Relaxed surfaces of ErRu2H5 (Cmmm)

Miller indices refer to the conventional cell with roughly a = 3.6 Å, b = 10.8 Å, c = 3.6 Å. A slab's termination, or an adsorbate's site, needn't be the most stable one. Unless it was free, the lattice is the bulk crystal's, which may come from another functional.

A (151) slab (5 Er, 25 H and 10 Ru atoms), relaxed in RPBE with the first 14 atoms held:
40
Lattice="5.1498 0 0 -1.4799 8.5105 0 0 0 23.0529" pbc="T T F"
H 2.575 4.673 10.187
Ru 2.498 8.122 10.238
H 0 4.823 10.359
H 3.824 7.088 11.009
Ru 1.326 3.789 11.131
H 1.249 7.237 11.182
Er 1.403 0.727 11.526
H 3.978 0.727 11.526
H 0.077 2.728 11.871
Ru 0 6.176 11.922
H 2.652 2.877 12.044
H 1.326 5.142 12.694
Ru 3.978 1.843 12.815
H 3.901 5.291 12.866
H 2.19 3.039 7.548
H 0.052 2.977 7.814
H 2.666 0.809 8.215
H 3.728 4.689 8.151
H -0.391 6.596 8.244
Ru 1.278 1.963 8.421
Er 1.201 4.948 8.445
H 2.597 6.768 8.7
Ru 0.262 8.081 9.097
H 0.048 0.625 9.22
Ru 3.781 5.769 9.419
Er 3.855 2.694 9.689
H 1.53 2.466 10.021
H -0.204 7.498 13.032
Er 2.621 7.27 13.364
Ru 2.695 4.195 13.634
H 2.758 0.829 13.833
Ru 1.064 1.883 13.956
H 3.878 3.197 14.353
Er 0.125 5.016 14.608
Ru 0.048 8.002 14.631
H 0.139 0.645 14.838
H 1.717 3.368 14.809
H 2.748 5.275 14.902
H 1.273 6.988 15.239
H -0.864 6.925 15.505
